Relaxed surfaces of Mg8Pt4B (Fd-3m)

Miller indices refer to the conventional cell with roughly a = 12.2 Å. A slab's termination, or an adsorbate's site, needn't be the most stable one. Unless it was free, the lattice is the bulk crystal's, which may come from another functional.

A (111) slab with H added as an adsorbate (8 B, 1 H, 64 Mg and 32 Pt atoms), relaxed in RPBE with the first 81 atoms held:
105
Lattice="8.7926 0 0 0 15.2292 0 0 0 28.6782" pbc="T T F"
Mg 6.594 3.822 5.912
Mg 0.348 2.346 6.578
Mg 4.048 2.346 6.578
Mg 6.594 6.763 6.577
Mg 4.523 10.081 6.652
Mg 8.666 10.081 6.652
Mg 2.198 14.091 6.659
Pt 6.594 1.86 7.82
Pt 4.906 4.791 7.831
Pt 8.283 4.791 7.831
Pt 2.198 9.436 7.993
Pt 0.477 12.411 7.995
Pt 3.92 12.411 7.995
Pt 2.198 1.193 8.106
Pt 6.594 8.965 8.07
Mg 2.198 4.384 8.179
Mg 0.468 7.339 8.185
Mg 3.928 7.339 8.185
Mg 6.594 11.959 8.175
Mg 4.878 14.961 8.174
Mg 8.311 14.961 8.174
B 2.198 11.421 8.644
B 6.594 3.807 8.673
Mg 0.014 2.547 9.509
Mg 4.383 2.547 9.509
Mg 6.594 6.361 9.514
Mg 4.411 10.134 9.582
Mg 8.778 10.134 9.582
Mg 2.198 13.974 9.587
B 2.198 1.287 10.246
B 6.594 8.864 10.216
Mg 6.594 0.768 10.739
Mg 4.863 12.957 10.747
Mg 8.326 12.957 10.747
Pt 6.594 3.811 10.761
Mg 0.457 5.346 10.766
Mg 3.939 5.346 10.766
Mg 2.198 8.331 10.767
Pt 2.198 11.42 10.783
Pt 0.47 0.299 11.089
Pt 3.927 0.299 11.089
Pt 2.198 3.26 11.099
Pt 4.895 7.883 11.118
Pt 8.293 7.883 11.118
Pt 6.594 10.846 11.109
Mg 4.821 2.789 12.549
Mg 8.368 2.789 12.549
Mg 6.594 5.853 12.558
Mg 0.452 10.406 12.586
Mg 3.945 10.406 12.586
Mg 2.198 13.437 12.583
Mg 2.198 1.254 13.072
Mg 6.594 8.899 13.107
Mg 2.198 4.3 13.62
Mg 0.425 7.364 13.629
Mg 3.972 7.364 13.629
Mg 6.594 11.944 13.595
Mg 4.848 14.976 13.593
Mg 8.341 14.976 13.593
Pt 0.499 2.27 15.06
Pt 3.897 2.27 15.06
Pt 6.594 6.893 15.079
Pt 4.866 9.854 15.089
Pt 8.323 9.854 15.089
Pt 2.198 14.536 15.069
Mg 6.594 1.822 15.412
Mg 4.854 4.807 15.412
Mg 8.335 4.807 15.412
Pt 2.198 6.342 15.417
Mg 2.198 9.385 15.44
Mg 0.466 12.425 15.431
Mg 3.93 12.425 15.431
Pt 6.594 13.962 15.396
B 6.594 8.866 15.932
B 2.198 1.289 15.962
Mg 0.015 0.019 16.596
Mg 4.381 0.019 16.596
Mg 6.594 11.408 16.591
Mg 2.198 3.791 16.664
Mg 4.41 7.606 16.669
Mg 8.779 7.606 16.669
B 2.195 6.334 17.501
B 6.544 13.976 17.523
Mg 4.856 2.808 17.994
Mg 8.317 2.827 17.969
Mg 6.588 5.773 17.998
Mg 0.429 10.385 17.976
Mg 3.891 10.412 17.982
Mg 2.193 13.474 17.977
Pt 2.206 1.19 18.105
Pt 6.59 8.968 18.073
Pt 6.595 0.723 18.191
Pt 4.842 12.958 18.188
Pt 8.313 12.964 18.212
Pt 2.185 8.289 18.347
Pt 0.502 5.365 18.351
Pt 3.885 5.361 18.351
H 0.551 12.357 19.364
Mg 4.274 0.068 19.535
Mg 0.115 0.165 19.528
Mg 6.491 11.266 19.527
Mg 2.181 3.392 19.599
Mg 4.731 7.825 19.598
Mg 8.434 7.802 19.6
Mg 2.192 6.338 20.263

A (111) slab with H added as an adsorbate (8 B, 1 H, 64 Mg and 32 Pt atoms), relaxed in RPBE with the first 81 atoms held:
105
Lattice="8.7926 0 0 0 15.2292 0 0 0 28.6782" pbc="T T F"
Mg 6.594 3.822 5.912
Mg 0.348 2.346 6.578
Mg 4.048 2.346 6.578
Mg 6.594 6.763 6.577
Mg 4.523 10.081 6.652
Mg 8.666 10.081 6.652
Mg 2.198 14.091 6.659
Pt 6.594 1.86 7.82
Pt 4.906 4.791 7.831
Pt 8.283 4.791 7.831
Pt 2.198 9.436 7.993
Pt 0.477 12.411 7.995
Pt 3.92 12.411 7.995
Pt 2.198 1.193 8.106
Pt 6.594 8.965 8.07
Mg 2.198 4.384 8.179
Mg 0.468 7.339 8.185
Mg 3.928 7.339 8.185
Mg 6.594 11.959 8.175
Mg 4.878 14.961 8.174
Mg 8.311 14.961 8.174
B 2.198 11.421 8.644
B 6.594 3.807 8.673
Mg 0.014 2.547 9.509
Mg 4.383 2.547 9.509
Mg 6.594 6.361 9.514
Mg 4.411 10.134 9.582
Mg 8.778 10.134 9.582
Mg 2.198 13.974 9.587
B 2.198 1.287 10.246
B 6.594 8.864 10.216
Mg 6.594 0.768 10.739
Mg 4.863 12.957 10.747
Mg 8.326 12.957 10.747
Pt 6.594 3.811 10.761
Mg 0.457 5.346 10.766
Mg 3.939 5.346 10.766
Mg 2.198 8.331 10.767
Pt 2.198 11.42 10.783
Pt 0.47 0.299 11.089
Pt 3.927 0.299 11.089
Pt 2.198 3.26 11.099
Pt 4.895 7.883 11.118
Pt 8.293 7.883 11.118
Pt 6.594 10.846 11.109
Mg 4.821 2.789 12.549
Mg 8.368 2.789 12.549
Mg 6.594 5.853 12.558
Mg 0.452 10.406 12.586
Mg 3.945 10.406 12.586
Mg 2.198 13.437 12.583
Mg 2.198 1.254 13.072
Mg 6.594 8.899 13.107
Mg 2.198 4.3 13.62
Mg 0.425 7.364 13.629
Mg 3.972 7.364 13.629
Mg 6.594 11.944 13.595
Mg 4.848 14.976 13.593
Mg 8.341 14.976 13.593
Pt 0.499 2.27 15.06
Pt 3.897 2.27 15.06
Pt 6.594 6.893 15.079
Pt 4.866 9.854 15.089
Pt 8.323 9.854 15.089
Pt 2.198 14.536 15.069
Mg 6.594 1.822 15.412
Mg 4.854 4.807 15.412
Mg 8.335 4.807 15.412
Pt 2.198 6.342 15.417
Mg 2.198 9.385 15.44
Mg 0.466 12.425 15.431
Mg 3.93 12.425 15.431
Pt 6.594 13.962 15.396
B 6.594 8.866 15.932
B 2.198 1.289 15.962
Mg 0.015 0.019 16.596
Mg 4.381 0.019 16.596
Mg 6.594 11.408 16.591
Mg 2.198 3.791 16.664
Mg 4.41 7.606 16.669
Mg 8.779 7.606 16.669
B 2.2 6.369 17.521
B 6.594 13.953 17.532
Mg 4.849 2.802 17.984
Mg 8.339 2.803 17.984
Mg 6.595 5.778 17.979
Mg 0.489 10.4 18.016
Mg 3.907 10.4 18.015
Mg 2.198 13.427 18.005
Pt 2.199 1.198 18.118
Pt 6.595 8.952 18.074
Pt 6.595 0.712 18.173
Pt 0.483 5.363 18.232
Pt 3.914 5.362 18.233
Pt 4.87 12.96 18.178
Pt 8.319 12.961 18.178
Pt 2.198 8.245 18.476
Mg 0.129 0.072 19.517
Mg 4.268 0.071 19.517
Mg 6.594 11.281 19.515
Mg 4.722 7.794 19.593
Mg 8.468 7.794 19.593
Mg 2.198 3.353 19.713
Mg 2.198 6.122 20.281
H 2.197 4.474 21.262

A (111) slab with CO added as an adsorbate (8 B, 1 C, 64 Mg, 1 O and 32 Pt atoms), relaxed in RPBE with the first 81 atoms held:
106
Lattice="8.7926 0 0 0 15.2292 0 0 0 28.6782" pbc="T T F"
Mg 6.594 3.822 5.912
Mg 0.348 2.346 6.578
Mg 4.048 2.346 6.578
Mg 6.594 6.763 6.577
Mg 4.523 10.081 6.652
Mg 8.666 10.081 6.652
Mg 2.198 14.091 6.659
Pt 6.594 1.86 7.82
Pt 4.906 4.791 7.831
Pt 8.283 4.791 7.831
Pt 2.198 9.436 7.993
Pt 0.477 12.411 7.995
Pt 3.92 12.411 7.995
Pt 2.198 1.193 8.106
Pt 6.594 8.965 8.07
Mg 2.198 4.384 8.179
Mg 0.468 7.339 8.185
Mg 3.928 7.339 8.185
Mg 6.594 11.959 8.175
Mg 4.878 14.961 8.174
Mg 8.311 14.961 8.174
B 2.198 11.421 8.644
B 6.594 3.807 8.673
Mg 0.014 2.547 9.509
Mg 4.383 2.547 9.509
Mg 6.594 6.361 9.514
Mg 4.411 10.134 9.582
Mg 8.778 10.134 9.582
Mg 2.198 13.974 9.587
B 2.198 1.287 10.246
B 6.594 8.864 10.216
Mg 6.594 0.768 10.739
Mg 4.863 12.957 10.747
Mg 8.326 12.957 10.747
Pt 6.594 3.811 10.761
Mg 0.457 5.346 10.766
Mg 3.939 5.346 10.766
Mg 2.198 8.331 10.767
Pt 2.198 11.42 10.783
Pt 0.47 0.299 11.089
Pt 3.927 0.299 11.089
Pt 2.198 3.26 11.099
Pt 4.895 7.883 11.118
Pt 8.293 7.883 11.118
Pt 6.594 10.846 11.109
Mg 4.821 2.789 12.549
Mg 8.368 2.789 12.549
Mg 6.594 5.853 12.558
Mg 0.452 10.406 12.586
Mg 3.945 10.406 12.586
Mg 2.198 13.437 12.583
Mg 2.198 1.254 13.072
Mg 6.594 8.899 13.107
Mg 2.198 4.3 13.62
Mg 0.425 7.364 13.629
Mg 3.972 7.364 13.629
Mg 6.594 11.944 13.595
Mg 4.848 14.976 13.593
Mg 8.341 14.976 13.593
Pt 0.499 2.27 15.06
Pt 3.897 2.27 15.06
Pt 6.594 6.893 15.079
Pt 4.866 9.854 15.089
Pt 8.323 9.854 15.089
Pt 2.198 14.536 15.069
Mg 6.594 1.822 15.412
Mg 4.854 4.807 15.412
Mg 8.335 4.807 15.412
Pt 2.198 6.342 15.417
Mg 2.198 9.385 15.44
Mg 0.466 12.425 15.431
Mg 3.93 12.425 15.431
Pt 6.594 13.962 15.396
B 6.594 8.866 15.932
B 2.198 1.289 15.962
Mg 0.015 0.019 16.596
Mg 4.381 0.019 16.596
Mg 6.594 11.408 16.591
Mg 2.198 3.791 16.664
Mg 4.41 7.606 16.669
Mg 8.779 7.606 16.669
B 2.198 6.356 17.508
B 6.594 14.317 17.477
Mg 2.198 13.332 17.93
Mg 4.849 2.776 17.969
Mg 8.34 2.776 17.969
Mg 6.594 5.751 17.992
Mg 0.453 10.454 18.004
Mg 3.943 10.454 18.004
Pt 2.199 1.178 18.092
Pt 6.594 8.98 18.072
Pt 4.963 13.04 18.111
Pt 8.226 13.04 18.111
Pt 0.508 5.345 18.332
Pt 3.888 5.345 18.332
Pt 2.198 8.316 18.342
Pt 6.594 0.733 18.824
Mg 6.594 11.33 19.515
Mg 2.198 3.394 19.582
Mg 4.744 7.816 19.587
Mg 8.445 7.816 19.587
Mg 0.334 15.151 19.578
Mg 4.062 15.15 19.579
Mg 2.198 6.339 20.236
C 6.595 1.639 20.519
O 6.595 2.148 21.575

A (111) slab with CO added as an adsorbate (8 B, 1 C, 64 Mg, 1 O and 32 Pt atoms), relaxed in RPBE with the first 81 atoms held:
106
Lattice="8.7926 0 0 0 15.2292 0 0 0 28.6782" pbc="T T F"
Mg 6.594 3.822 5.912
Mg 0.348 2.346 6.578
Mg 4.048 2.346 6.578
Mg 6.594 6.763 6.577
Mg 4.523 10.081 6.652
Mg 8.666 10.081 6.652
Mg 2.198 14.091 6.659
Pt 6.594 1.86 7.82
Pt 4.906 4.791 7.831
Pt 8.283 4.791 7.831
Pt 2.198 9.436 7.993
Pt 0.477 12.411 7.995
Pt 3.92 12.411 7.995
Pt 2.198 1.193 8.106
Pt 6.594 8.965 8.07
Mg 2.198 4.384 8.179
Mg 0.468 7.339 8.185
Mg 3.928 7.339 8.185
Mg 6.594 11.959 8.175
Mg 4.878 14.961 8.174
Mg 8.311 14.961 8.174
B 2.198 11.421 8.644
B 6.594 3.807 8.673
Mg 0.014 2.547 9.509
Mg 4.383 2.547 9.509
Mg 6.594 6.361 9.514
Mg 4.411 10.134 9.582
Mg 8.778 10.134 9.582
Mg 2.198 13.974 9.587
B 2.198 1.287 10.246
B 6.594 8.864 10.216
Mg 6.594 0.768 10.739
Mg 4.863 12.957 10.747
Mg 8.326 12.957 10.747
Pt 6.594 3.811 10.761
Mg 0.457 5.346 10.766
Mg 3.939 5.346 10.766
Mg 2.198 8.331 10.767
Pt 2.198 11.42 10.783
Pt 0.47 0.299 11.089
Pt 3.927 0.299 11.089
Pt 2.198 3.26 11.099
Pt 4.895 7.883 11.118
Pt 8.293 7.883 11.118
Pt 6.594 10.846 11.109
Mg 4.821 2.789 12.549
Mg 8.368 2.789 12.549
Mg 6.594 5.853 12.558
Mg 0.452 10.406 12.586
Mg 3.945 10.406 12.586
Mg 2.198 13.437 12.583
Mg 2.198 1.254 13.072
Mg 6.594 8.899 13.107
Mg 2.198 4.3 13.62
Mg 0.425 7.364 13.629
Mg 3.972 7.364 13.629
Mg 6.594 11.944 13.595
Mg 4.848 14.976 13.593
Mg 8.341 14.976 13.593
Pt 0.499 2.27 15.06
Pt 3.897 2.27 15.06
Pt 6.594 6.893 15.079
Pt 4.866 9.854 15.089
Pt 8.323 9.854 15.089
Pt 2.198 14.536 15.069
Mg 6.594 1.822 15.412
Mg 4.854 4.807 15.412
Mg 8.335 4.807 15.412
Pt 2.198 6.342 15.417
Mg 2.198 9.385 15.44
Mg 0.466 12.425 15.431
Mg 3.93 12.425 15.431
Pt 6.594 13.962 15.396
B 6.594 8.866 15.932
B 2.198 1.289 15.962
Mg 0.015 0.019 16.596
Mg 4.381 0.019 16.596
Mg 6.594 11.408 16.591
Mg 2.198 3.791 16.664
Mg 4.41 7.606 16.669
Mg 8.779 7.606 16.669
B 2.195 6.336 17.505
B 6.639 13.962 17.502
Mg 2.203 13.449 17.946
Mg 4.854 2.799 17.995
Mg 8.345 2.803 17.995
Mg 6.598 5.765 18.001
Mg 0.484 10.405 18.007
Mg 3.945 10.404 17.951
Pt 6.604 0.722 18.147
Pt 2.228 1.178 18.11
Pt 6.605 8.994 18.08
Pt 8.352 12.95 18.153
Pt 3.893 5.361 18.346
Pt 2.21 8.289 18.347
Pt 4.894 12.97 18.262
Pt 0.509 5.355 18.352
Mg 0.139 0.056 19.507
Mg 4.281 0.126 19.649
Mg 2.218 3.378 19.601
Mg 4.753 7.822 19.59
Mg 8.448 7.819 19.598
Mg 6.659 11.276 19.635
Mg 2.205 6.337 20.256
C 4.913 13.224 20.291
O 5.486 12.457 21.07

A (111) slab with CO added as an adsorbate (8 B, 1 C, 64 Mg, 1 O and 32 Pt atoms), relaxed in RPBE with the first 81 atoms held:
106
Lattice="8.7926 0 0 0 15.2292 0 0 0 28.6782" pbc="T T F"
Mg 6.594 3.822 5.912
Mg 0.348 2.346 6.578
Mg 4.048 2.346 6.578
Mg 6.594 6.763 6.577
Mg 4.523 10.081 6.652
Mg 8.666 10.081 6.652
Mg 2.198 14.091 6.659
Pt 6.594 1.86 7.82
Pt 4.906 4.791 7.831
Pt 8.283 4.791 7.831
Pt 2.198 9.436 7.993
Pt 0.477 12.411 7.995
Pt 3.92 12.411 7.995
Pt 2.198 1.193 8.106
Pt 6.594 8.965 8.07
Mg 2.198 4.384 8.179
Mg 0.468 7.339 8.185
Mg 3.928 7.339 8.185
Mg 6.594 11.959 8.175
Mg 4.878 14.961 8.174
Mg 8.311 14.961 8.174
B 2.198 11.421 8.644
B 6.594 3.807 8.673
Mg 0.014 2.547 9.509
Mg 4.383 2.547 9.509
Mg 6.594 6.361 9.514
Mg 4.411 10.134 9.582
Mg 8.778 10.134 9.582
Mg 2.198 13.974 9.587
B 2.198 1.287 10.246
B 6.594 8.864 10.216
Mg 6.594 0.768 10.739
Mg 4.863 12.957 10.747
Mg 8.326 12.957 10.747
Pt 6.594 3.811 10.761
Mg 0.457 5.346 10.766
Mg 3.939 5.346 10.766
Mg 2.198 8.331 10.767
Pt 2.198 11.42 10.783
Pt 0.47 0.299 11.089
Pt 3.927 0.299 11.089
Pt 2.198 3.26 11.099
Pt 4.895 7.883 11.118
Pt 8.293 7.883 11.118
Pt 6.594 10.846 11.109
Mg 4.821 2.789 12.549
Mg 8.368 2.789 12.549
Mg 6.594 5.853 12.558
Mg 0.452 10.406 12.586
Mg 3.945 10.406 12.586
Mg 2.198 13.437 12.583
Mg 2.198 1.254 13.072
Mg 6.594 8.899 13.107
Mg 2.198 4.3 13.62
Mg 0.425 7.364 13.629
Mg 3.972 7.364 13.629
Mg 6.594 11.944 13.595
Mg 4.848 14.976 13.593
Mg 8.341 14.976 13.593
Pt 0.499 2.27 15.06
Pt 3.897 2.27 15.06
Pt 6.594 6.893 15.079
Pt 4.866 9.854 15.089
Pt 8.323 9.854 15.089
Pt 2.198 14.536 15.069
Mg 6.594 1.822 15.412
Mg 4.854 4.807 15.412
Mg 8.335 4.807 15.412
Pt 2.198 6.342 15.417
Mg 2.198 9.385 15.44
Mg 0.466 12.425 15.431
Mg 3.93 12.425 15.431
Pt 6.594 13.962 15.396
B 6.594 8.866 15.932
B 2.198 1.289 15.962
Mg 0.015 0.019 16.596
Mg 4.381 0.019 16.596
Mg 6.594 11.408 16.591
Mg 2.198 3.791 16.664
Mg 4.41 7.606 16.669
Mg 8.779 7.606 16.669
B 2.198 6.703 17.494
B 6.594 13.976 17.539
Mg 6.594 5.691 17.941
Mg 0.419 10.402 17.941
Mg 3.977 10.402 17.941
Mg 4.85 2.829 17.985
Mg 8.339 2.829 17.985
Mg 2.198 13.41 18.006
Pt 2.198 1.165 18.097
Pt 6.594 8.934 18.069
Pt 6.594 0.738 18.175
Pt 4.875 12.96 18.168
Pt 8.314 12.96 18.168
Pt 0.583 5.408 18.268
Pt 3.813 5.408 18.268
Pt 2.198 8.413 18.866
Mg 0.121 0.07 19.518
Mg 4.275 0.07 19.518
Mg 6.594 11.299 19.513
Mg 2.198 3.333 19.597
Mg 4.861 7.642 19.624
Mg 8.327 7.641 19.624
Mg 2.198 6.128 20.336
C 2.199 9.505 20.445
O 2.199 10.153 21.42

A (111) slab (8 B, 64 Mg and 32 Pt atoms), relaxed in RPBE with the first 81 atoms held:
104
Lattice="8.7926 0 0 0 15.2292 0 0 0 28.6782" pbc="T T F"
Mg 6.594 3.822 5.912
Mg 0.348 2.346 6.578
Mg 4.048 2.346 6.578
Mg 6.594 6.763 6.577
Mg 4.523 10.081 6.652
Mg 8.666 10.081 6.652
Mg 2.198 14.091 6.659
Pt 6.594 1.86 7.82
Pt 4.906 4.791 7.831
Pt 8.283 4.791 7.831
Pt 2.198 9.436 7.993
Pt 0.477 12.411 7.995
Pt 3.92 12.411 7.995
Pt 2.198 1.193 8.106
Pt 6.594 8.965 8.07
Mg 2.198 4.384 8.179
Mg 0.468 7.339 8.185
Mg 3.928 7.339 8.185
Mg 6.594 11.959 8.175
Mg 4.878 14.961 8.174
Mg 8.311 14.961 8.174
B 2.198 11.421 8.644
B 6.594 3.807 8.673
Mg 0.014 2.547 9.509
Mg 4.383 2.547 9.509
Mg 6.594 6.361 9.514
Mg 4.411 10.134 9.582
Mg 8.778 10.134 9.582
Mg 2.198 13.974 9.587
B 2.198 1.287 10.246
B 6.594 8.864 10.216
Mg 6.594 0.768 10.739
Mg 4.863 12.957 10.747
Mg 8.326 12.957 10.747
Pt 6.594 3.811 10.761
Mg 0.457 5.346 10.766
Mg 3.939 5.346 10.766
Mg 2.198 8.331 10.767
Pt 2.198 11.42 10.783
Pt 0.47 0.299 11.089
Pt 3.927 0.299 11.089
Pt 2.198 3.26 11.099
Pt 4.895 7.883 11.118
Pt 8.293 7.883 11.118
Pt 6.594 10.846 11.109
Mg 4.821 2.789 12.549
Mg 8.368 2.789 12.549
Mg 6.594 5.853 12.558
Mg 0.452 10.406 12.586
Mg 3.945 10.406 12.586
Mg 2.198 13.437 12.583
Mg 2.198 1.254 13.072
Mg 6.594 8.899 13.107
Mg 2.198 4.3 13.62
Mg 0.425 7.364 13.629
Mg 3.972 7.364 13.629
Mg 6.594 11.944 13.595
Mg 4.848 14.976 13.593
Mg 8.341 14.976 13.593
Pt 0.499 2.27 15.06
Pt 3.897 2.27 15.06
Pt 6.594 6.893 15.079
Pt 4.866 9.854 15.089
Pt 8.323 9.854 15.089
Pt 2.198 14.536 15.069
Mg 6.594 1.822 15.412
Mg 4.854 4.807 15.412
Mg 8.335 4.807 15.412
Pt 2.198 6.342 15.417
Mg 2.198 9.385 15.44
Mg 0.466 12.425 15.431
Mg 3.93 12.425 15.431
Pt 6.594 13.962 15.396
B 6.594 8.866 15.932
B 2.198 1.289 15.962
Mg 0.015 0.019 16.596
Mg 4.381 0.019 16.596
Mg 6.594 11.408 16.591
Mg 2.198 3.791 16.664
Mg 4.41 7.606 16.669
Mg 8.779 7.606 16.669
B 2.198 6.342 17.502
B 6.594 13.969 17.533
Mg 4.859 2.81 17.989
Mg 8.33 2.81 17.989
Mg 6.594 5.767 17.998
Mg 0.477 10.418 18.001
Mg 3.919 10.418 18.001
Mg 2.198 13.422 18
Pt 2.198 1.191 18.106
Pt 6.594 8.966 18.071
Pt 6.594 0.721 18.188
Pt 4.873 12.971 18.175
Pt 8.316 12.971 18.175
Pt 0.509 5.36 18.348
Pt 3.888 5.36 18.348
Pt 2.198 8.291 18.353
Mg 0.131 0.072 19.522
Mg 4.265 0.072 19.522
Mg 6.594 11.298 19.515
Mg 2.198 3.391 19.598
Mg 4.743 7.812 19.597
Mg 8.446 7.812 19.597
Mg 2.198 6.336 20.262
